Relaxed structures: amorphous Ti68Ba18Nb14 oxide

A learned potential made each cell by melting and quenching, and DFT then relaxed it at 0 K.

A cell of the glass, with its volume free (Ba6Nb4O64Ti24), relaxed in r2SCAN+rVV10:
98
Lattice="10.9688 0 0 0 10.9688 0 0 0 10.9688" pbc="T T T"
Ba 1.284 9.019 0.376
O 7.926 6.196 0.637
Ti 2.661 1.787 0.668
O 4.886 6.294 0.723
O 3.898 8.894 0.687
O 9.729 7.931 0.799
O 1.179 0.767 0.962
O 10.468 5.074 0.991
Ba 7.019 3.759 1.052
Ti 3.666 4.897 1.066
O 4.214 1.033 1.264
Ti 7.9 7.855 1.28
O 2.592 3.332 1.526
Nb 10.374 1.21 1.743
O 9.238 2.713 1.718
O 2.688 6.31 1.867
Ti 4.288 7.665 1.855
O 6.176 8.16 2.157
O 6.362 10.76 2.175
Ti 10.471 4.136 2.548
O 4.829 4.496 2.635
O 9.974 10.684 2.731
Ti 4.905 0.73 2.942
O 6.307 2.106 2.947
O 0.366 2.45 2.892
O 0.269 7.758 2.855
O 2.664 8.562 2.955
O 8.347 8.596 3.262
Ti 1.674 6.679 3.447
O 2.921 0.632 3.493
O 0.91 5.022 3.484
Ti 6.562 9.473 3.46
O 9.161 4.857 3.591
O 4.553 6.946 3.749
Ti 10.266 8.996 3.68
O 4.772 9.998 3.851
Ti 5.273 5.42 4.145
Nb 2.695 9.893 4.243
O 7.124 6.273 4.445
Ba 2.281 2.924 4.514
O 0.815 9.843 4.562
O 7.311 0.104 4.657
Nb 7.014 1.999 4.656
O 8.841 2.494 4.783
O 4.938 1.69 4.968
O 6.614 3.939 5.072
Ti 8.258 4.753 5.152
O 2.078 6.885 5.207
O 9.874 8.06 5.194
O 3.908 4.82 5.315
Ti 8.05 7.667 5.379
O 6.662 8.888 5.396
O 3.157 9.546 6.041
O 9.281 0.201 6.415
Ti 9.645 2.05 6.504
O 0.457 2.112 6.463
Ti 3.19 5.997 6.529
O 8.343 6.179 6.542
Ti 7.576 10.445 6.576
O 7 1.674 6.713
O 9.27 4.01 6.663
Ti 4.867 1.451 6.797
O 4.488 7.189 6.861
O 3.037 1.445 7.008
Ba 0.589 8.805 7.119
O 8.361 8.764 7.059
O 5.471 10.723 7.08
Nb 4.511 9.017 7.444
O 1.665 6.304 7.689
Ti 1.554 1.822 8.03
O 3.936 4.881 7.976
Ti 8.885 5.187 8.122
O 9.115 2.029 8.35
O 5.185 2.529 8.29
O 1.65 3.595 8.407
O 6.098 8.647 8.474
Ti 7.175 2.449 8.618
O 7.8 10.702 8.585
O 0.476 0.489 8.668
O 7.454 4.297 8.84
O 3.33 9.225 8.756
Ti 8.173 8.762 8.969
O 8.646 6.865 9.101
Ti 9.632 0.328 9.21
Ti 3.659 3.609 9.212
O 10.298 4.873 9.213
Ti 1.197 5.407 9.173
O 9.884 9.411 9.238
Ba 5.746 6.286 9.358
O 2.812 1.874 9.79
O 0.533 6.911 10.082
O 7.008 1.873 10.201
O 2.592 5.02 10.319
Ba 5.571 10.582 10.494
O 4.723 3.868 10.668
O 7.434 8.773 10.741
Ti 9.848 6.37 10.819
O 9.679 0.657 10.944

A cell of the glass, with its volume free (Ba6Nb6O67Ti23), relaxed in r2SCAN+rVV10:
102
Lattice="10.9307 0 0 0 10.9307 0 0 0 10.9307" pbc="T T T"
O 0.733 2.825 0.14
O 6.308 4.416 0.129
Ba 7.222 7.299 0.157
O 8.441 10.316 0.169
O 9.991 7.879 0.368
O 5.715 9.931 0.418
Ti 8.549 1.465 0.687
Ti 10.132 9.752 0.729
O 3.624 4.128 1.034
O 9.095 3.173 1.188
O 10.795 5.114 1.383
O 10.196 0.632 1.502
Ti 0.51 6.847 1.503
Ti 5.174 4.791 1.627
O 2.263 6.439 1.645
O 5.19 6.658 1.601
Ba 5.132 1.186 1.748
O 0.951 9.098 1.7
O 7.799 1.218 2.261
O 3.655 8.911 2.27
Ba 1.481 2.834 2.516
O 9.174 9.422 2.581
O 8.101 6.672 2.659
O 6.127 3.732 2.773
O 2.658 0.301 2.918
Nb 4.133 7.174 3.149
Ti 2.124 9.428 3.109
O 10.801 6.996 3.311
Nb 9.332 0.356 3.399
O 4.211 5.268 3.476
Ti 9.126 7.792 3.463
Ba 8.689 4.2 3.56
O 3.965 2.44 3.773
O 2.303 7.592 3.878
O 10.157 1.973 4.058
O 5.239 0.18 4.161
O 5.475 7.647 4.275
Ti 5.008 3.76 4.408
O 1.549 4.7 4.393
O 10.873 10.571 4.379
O 7.948 0.313 4.627
Ti 3.443 0.671 4.644
O 1.925 1.764 5.134
Ti 1.18 6.485 5.134
O 8.367 7.999 5.143
O 2.646 9.94 5.088
O 6.433 2.69 5.293
O 6.446 5.198 5.396
Ti 6.335 0.734 5.462
Ti 0.189 1.049 5.615
O 10.204 5.799 5.65
Ti 6.731 7.035 5.717
Ti 2.062 3.633 5.829
O 3.897 4.001 5.894
O 0.346 8.052 5.893
O 2.686 7.252 6.194
O 4.407 1.049 6.395
O 0.262 3.039 6.371
O 6.554 10.209 6.548
O 9.615 0.908 6.675
Ti 9.515 7.398 6.716
Ti 7.077 3.918 6.752
O 1.489 5.189 6.815
Nb 2.062 8.919 6.765
O 8.847 3.754 6.888
O 5.536 7.616 6.926
O 0.828 10.601 6.995
Ti 10.629 4.646 7.142
O 7.938 6.565 7.068
O 7.023 2.185 7.704
O 2.534 2.577 7.657
Ti 5.572 9.318 7.707
O 3.631 9.426 7.724
Ba 3.998 5.64 7.852
O 9.66 8.802 7.991
Ti 8.821 1.929 8.066
O 10.383 6.429 8.138
Nb 4.024 1.44 8.273
O 6.491 4.609 8.323
Ti 10.29 10.551 8.267
O 1.417 8.319 8.511
O 8.542 0.273 8.783
O 10.819 1.462 8.832
O 5.274 0.066 8.874
O 10.813 4.012 8.938
O 6.692 8.902 9.071
O 4.867 2.77 9.199
Nb 1.38 2.539 9.366
Ti 10.87 7.695 9.404
O 2.362 4.284 9.585
O 2.679 1.039 9.662
O 8.592 2.928 9.724
Ti 6.637 3.317 9.685
O 0.009 9.876 9.97
Ti 6.754 10.522 10.097
O 3.817 6.631 10.178
O 8.937 5.607 10.296
O 1.025 6.6 10.441
Ba 3.084 9.197 10.538
O 6.812 1.499 10.687
Nb 9.965 4.253 10.735
Ti 2.677 5.535 10.883

A cell of the glass, with its volume free (Ba7Nb4O65Ti24), relaxed in r2SCAN+rVV10:
100
Lattice="11.0051 0 0 0 11.0051 0 0 0 11.0051" pbc="T T T"
O 3.919 5.947 0.107
O 7.233 4.295 0.417
O 0.926 6.078 0.436
O 9.204 6.129 0.543
O 6.966 1.128 0.562
O 1.586 2.537 0.611
Nb 1.819 0.5 0.66
O 4.95 3.063 0.893
O 2.536 8.009 0.983
O 0.013 0.82 1.378
Ti 10.713 2.648 1.441
Ti 2.835 6.127 1.388
O 10.82 8.28 1.424
Ti 7.047 2.686 1.585
Ti 7.725 5.745 1.678
O 6.399 6.922 1.792
Ba 8.967 10.256 1.828
Ti 10.518 6.558 1.987
O 8.958 2.339 2.116
O 2.663 4.345 2.189
O 10.525 4.456 2.328
O 2.426 0.141 2.395
Ti 4.33 3.264 2.721
O 7.649 4.297 2.834
O 4.754 9.29 2.835
O 6.014 2.158 2.924
O 9.006 6.532 3.004
O 1.032 6.373 3.117
O 3.768 6.658 3.116
Ti 5.902 8.05 3.249
O 0.625 2.616 3.28
Ti 1.279 4.579 3.513
O 7.338 9.002 3.59
O 5.084 4.481 3.689
Ti 1.508 1.094 3.834
Ba 2.268 8.708 3.818
O 3.39 2.218 3.915
Nb 9.255 3.737 3.853
O 0.242 10.739 4.097
Ba 5.635 0.255 4.653
Ti 4.205 5.856 4.697
O 2.553 4.626 4.783
O 9.001 2.247 4.884
O 10.839 4.498 4.94
O 5.695 7.11 4.968
O 8.275 4.597 5.266
O 1.911 1.242 5.543
Ba 8.345 7.215 5.519
Ti 3.006 2.895 5.807
O 3.801 9.697 5.797
Ti 10.702 10.412 5.87
O 3.409 6.923 5.99
O 9.046 9.771 6.025
O 6.71 2.096 6.44
O 4.447 4.191 6.418
O 0.818 9.04 6.434
O 6.419 9.34 6.425
Ti 8.212 3.202 6.484
Ti 4.702 8.32 6.455
O 4.109 1.782 6.797
O 1.69 3.555 6.926
Ti 0.15 4.535 6.852
O 10.904 0.733 7.027
O 10.972 6.411 7.061
O 9.83 3.431 7.343
Ti 5.439 2.988 7.432
O 7.034 4.391 7.46
Ti 7.72 9.775 7.552
O 8.469 0.563 7.94
Ba 2.723 10.781 7.916
Ti 0.304 8.007 7.976
O 8.301 8.118 8.11
O 4.454 8.28 8.194
Ba 3.299 5.751 8.451
O 10.513 9.655 8.619
Ti 10.227 0.367 8.75
O 0.736 4.708 8.951
O 1.747 7.941 9.029
O 5.468 1.596 9.067
O 8.967 5.36 9.13
O 6.69 10.248 9.099
O 5.293 4.04 9.191
O 0.792 1.3 9.435
O 7.802 2.769 9.351
O 2.928 3.183 9.445
Nb 7.129 4.631 9.431
Nb 7.432 0.928 9.687
O 10.462 7.351 9.73
Ti 1.159 3.011 9.834
O 6.782 6.482 9.843
Ti 8.458 7.452 9.846
Ti 10.487 5.39 10.13
O 9.185 0.483 10.345
Ti 4.383 2.435 10.273
O 3.458 0.814 10.71
O 10.476 3.567 10.813
Ba 5.207 8.492 10.765
O 1.292 9.973 10.756
Ti 1.058 8.118 10.954
O 8.007 8.666 10.963

A cell of the glass, with its volume free (Ba6Nb6O67Ti23), relaxed in r2SCAN+rVV10:
102
Lattice="11.0271 0 0 0 11.0271 0 0 0 11.0271" pbc="T T T"
Ti 7.48 0.779 0.044
O 3.939 7.467 0.112
O 10.094 4.266 0.22
O 7.087 7.374 0.247
Ba 3.555 1.579 0.348
Nb 6.01 3.95 0.314
O 1.299 6.061 0.375
O 7.935 9.877 0.575
Nb 3.899 8.937 1.085
O 2.035 9.377 1.068
O 1.616 3.394 1.338
O 10.638 8.392 1.286
O 0.884 0.6 1.622
O 5.878 5.47 1.682
O 7.566 3.364 1.766
Ti 9.212 4.052 1.942
O 7.009 0.659 2.043
O 8.668 5.989 1.974
Ti 7.011 6.817 1.993
O 4.991 2.904 2.134
O 5.784 8.7 2.2
O 10.162 2.543 2.334
Ti 7.306 9.805 2.33
O 4.044 10.75 2.252
Ba 3.283 5.13 2.422
Ti 0.877 2.236 2.503
Nb 0.793 9.841 2.552
O 10.972 5.56 2.746
O 3.403 7.823 2.712
Ti 9.986 7.251 2.834
O 8.361 8.281 2.759
Ti 6.306 2.237 3.03
O 10.016 10.407 3.248
O 2.597 1.751 3.448
O 0.585 8.157 3.522
Ti 3.81 0.254 3.901
O 9.126 4.3 3.887
O 6.275 6.887 3.933
Ti 4.651 7.926 3.935
O 1.875 10.391 3.944
O 0.922 3.443 4.134
O 5.338 1.195 4.26
O 7.404 10.229 4.265
O 6.64 3.437 4.51
Nb 10.9 5.027 4.618
O 4.758 9.569 4.725
O 9.988 6.831 4.759
O 9.148 1.448 4.881
O 3.511 3.839 4.9
O 4.047 6.492 4.977
Nb 9.219 10.635 4.984
Ti 2.297 2.561 5.165
Ti 8.135 3.897 5.4
O 1.395 5.976 5.358
Ti 0.533 7.91 5.584
O 10.843 9.766 5.64
Ti 5.974 6.128 5.681
O 3.093 0.866 5.798
Ti 6.436 9.408 5.792
O 0.627 1.454 6.037
O 2.149 8.774 5.981
O 10.171 4.023 6.134
Ti 1.534 10.765 6.115
O 7.619 5.463 6.177
Ti 3.137 5.396 6.302
O 8.237 9.275 6.332
O 5.962 7.74 6.468
Ti 9.821 2.001 6.713
Ba 5.344 2.318 6.741
O 8.078 2.799 6.911
O 4.954 5.055 6.856
O 2.329 3.675 6.972
O 6.066 10.573 7.079
O 9.268 0.316 7.156
O 0.352 7.628 7.32
O 2.844 6.596 7.637
O 1.552 10.373 7.829
Ti 2.041 8.367 7.925
Ti 8.148 10.105 8.138
O 10.527 2.483 8.341
Ti 1.102 3.395 8.327
O 3.924 9.007 8.359
Ba 9.039 5.015 8.631
O 4.119 0.894 8.746
O 7.244 8.494 8.878
Nb 5.029 10.408 8.903
O 0.605 4.929 9.06
Ba 5.172 6.611 9.129
O 6.979 0.066 9.293
O 9.377 9.719 9.342
O 1.305 8.458 9.654
O 1.649 2.762 9.89
Ba 0.164 0.326 9.979
O 6.902 4.766 9.976
O 9.719 7.148 10.126
Ti 8.302 8.38 10.364
O 8.986 1.436 10.778
O 6.133 2.088 10.822
Ti 0.346 7.522 10.836
O 4.808 10.121 10.79
O 4.275 4.234 10.866
Ti 0.802 4.366 10.92

A cell of the glass, with its volume free (Ba6Nb4O64Ti24), relaxed in r2SCAN+rVV10:
98
Lattice="10.7486 0 0 0 10.7486 0 0 0 10.7486" pbc="T T T"
Ti 1.175 0.511 0.277
Ti 1.094 4.184 0.294
O 3.372 7.55 0.255
O 2.066 9.743 0.255
O 6.103 7.401 0.449
Ti 4.621 6.155 0.479
Ba 8.212 3.593 0.587
O 2.825 4.644 0.893
O 0.335 2.689 1
O 5.701 4.636 1.013
O 7.54 9.502 0.967
O 2.745 1.56 1.215
Ba 4.665 9.588 1.502
O 8.697 0.999 1.619
Ti 8.042 7.49 1.609
O 0.695 5.531 1.751
O 8.84 5.877 1.779
O 0.542 0.236 2.047
O 5.013 2.455 2.368
O 4.237 6.109 2.435
O 9.247 8.592 2.546
Ti 2.34 5.386 2.732
Ti 8.43 10.245 2.723
Ti 10.491 1.656 2.764
Ti 5.21 4.342 2.77
Nb 3.221 1.866 2.999
Ti 10.018 5.125 3.068
O 6.919 7.289 3.071
O 9.541 3.354 3.17
O 3.043 10.732 3.334
O 6.999 4.355 3.371
O 3.275 3.893 3.472
O 6.846 10.292 3.605
Ba 0.803 8.959 3.807
O 9.527 0.5 3.921
O 1.294 2.176 3.872
O 2.481 6.896 3.856
O 0.91 4.828 4.009
O 4.538 8.885 4.167
Ti 7.096 5.981 4.42
O 9.278 6.149 4.382
Ti 4.273 7.028 4.448
Ba 7.436 2.046 4.525
O 5.218 5.348 4.527
O 4.315 1.514 4.707
Ti 6.395 9.105 5.1
Ti 3.751 10.527 5.181
Ti 0.985 3.525 5.341
O 6.095 7.366 5.451
O 2.073 10.123 5.702
O 0.504 7.165 5.807
O 8.165 9.128 5.755
O 7.822 5.706 6.115
O 10.24 4.144 6.212
O 3.649 7.066 6.211
O 2.16 4.637 6.253
O 5.36 10.014 6.271
Ti 9.661 6.191 6.425
Ba 4.232 3.149 6.574
O 7.112 3.236 6.716
Ti 1.893 6.441 6.707
O 1.088 2.196 6.795
O 8.291 0.69 7.073
O 3.463 0.765 7.113
O 5.317 5.277 7.168
Ti 8.925 9.622 7.314
O 10.674 10.138 7.318
Nb 1.559 0.388 7.502
Ti 7.069 4.91 7.743
O 9.341 7.663 7.685
O 0.43 5.857 7.842
O 5.689 1.285 8.049
Ti 4.643 6.731 8.024
O 8.977 5.197 8.149
Nb 7.397 1.941 8.151
Nb 10.684 3.86 8.255
Ti 4.52 10.353 8.337
O 2.72 6.944 8.387
O 2.68 9.573 8.4
O 6.743 6.67 8.523
O 9.447 2.624 8.684
O 5.187 8.536 8.667
O 7.909 9.58 8.994
O 6.816 3.727 9.125
O 1.588 1.052 9.24
O 1.563 3.661 9.274
Ti 9.92 6.702 9.284
O 4.484 5.591 9.53
Ti 6.901 8.055 9.593
Ti 2.248 8.294 9.761
O 0.541 7.693 9.881
O 4.595 0.085 9.986
O 7.466 1.378 10.049
O 10.342 4.921 10.106
Ba 4.42 2.743 10.306
O 8.548 7.322 10.379
O 10.203 10.725 10.378
Ti 8.459 10.729 10.621

A cell of the glass, with its volume free (Ba6Nb6O67Ti23), relaxed in r2SCAN+rVV10:
102
Lattice="10.9569 0 0 0 10.9569 0 0 0 10.9569" pbc="T T T"
O 2.423 4.81 0.034
O 4.419 7.033 0.11
O 0.628 1.235 0.238
Nb 6.955 1.868 0.159
O 9.493 7.909 0.295
Ti 8.469 4.893 0.759
O 8.707 1.531 0.931
Ti 3.945 5.317 0.899
Ba 3.055 1.505 0.971
Ba 6.805 8.505 0.99
O 9.964 3.623 1.328
O 3.267 9.082 1.321
O 5.86 1.25 1.553
O 0.372 5.973 1.597
O 0.498 8.763 1.607
O 4.484 3.773 1.789
O 7.396 3.608 1.897
O 8.711 6.096 2.022
Ti 10.01 7.574 2.093
O 2.971 6.176 2.249
O 5.66 5.952 2.418
O 1.449 3.259 2.585
Ti 2.996 7.899 2.705
O 8.956 8.964 2.665
Ti 8.984 2.243 2.775
Ti 5.967 4.223 2.873
Nb 0.209 4.495 2.861
O 10.336 0.999 3.255
O 3.852 0.655 3.45
Ti 5.517 1.161 3.559
O 7.622 1.573 3.653
O 4.515 8.038 3.688
O 9.729 3.658 3.846
O 10.133 7.106 3.989
O 7.165 7.822 4.011
O 1.864 8.195 4.11
O 5.219 2.9 4.158
Ti 5.807 6.767 4.255
O 0.998 5.233 4.496
Ti 8.77 8.636 4.483
O 6.565 4.992 4.588
O 8.486 10.405 4.929
Nb 10.501 0.272 4.972
Ba 2.585 2.902 4.961
Ti 0.783 7.001 5.012
O 5.944 0.301 5.135
O 10.59 9.196 5.257
O 1.275 0.549 5.521
O 4.264 5.043 5.662
Ba 3.694 9.755 5.719
Ti 7.588 0.918 5.817
O 9.563 1.538 5.933
Ti 5.798 3.693 5.945
O 7.331 2.756 6.012
O 5.569 7.197 6.116
O 2.482 6.872 6.445
O 8.434 8.105 6.422
Ba 9.57 4.203 6.603
O 10.927 6.885 6.64
O 4.517 2.576 6.802
Nb 4.133 6.204 7.132
Ti 10.161 8.709 7.076
O 1.064 3.171 7.185
O 1.158 9.056 7.389
O 5.865 9.331 7.537
O 7.296 0.504 7.629
Ti 6.87 7.854 7.612
O 9.786 10.401 7.556
O 6.06 4.245 7.759
O 4.037 0.195 7.996
Ti 1.448 7.412 8.121
O 3.445 4.726 8.156
O 8.139 6.013 8.202
Ba 1.261 0.596 8.277
O 5.619 6.669 8.535
Ti 4.539 3.046 8.6
Ti 1.735 3.89 8.619
O 3.27 7.726 8.577
O 0.963 5.622 8.675
Ti 5.575 10.82 8.66
O 10.463 7.937 8.9
Ti 8.745 0.168 8.952
O 7.784 8.464 9.142
O 9.516 1.75 9.164
O 2.917 2.509 9.262
Ti 6.473 5.133 9.384
Ti 8.878 6.966 9.549
O 5.562 1.81 9.621
O 0.461 3.596 9.986
O 4.933 9.699 10.137
O 1.897 9.78 10.139
O 7.288 0.161 10.216
O 5.026 4.463 10.187
O 9.99 10.316 10.169
O 7.552 3.602 10.321
O 9.793 5.474 10.428
O 1.448 7.345 10.376
Nb 3.505 8.541 10.41
Ti 0.769 5.569 10.659
O 7.383 6.199 10.707
Nb 0.206 9.009 10.731
Ti 10.338 2.307 10.836
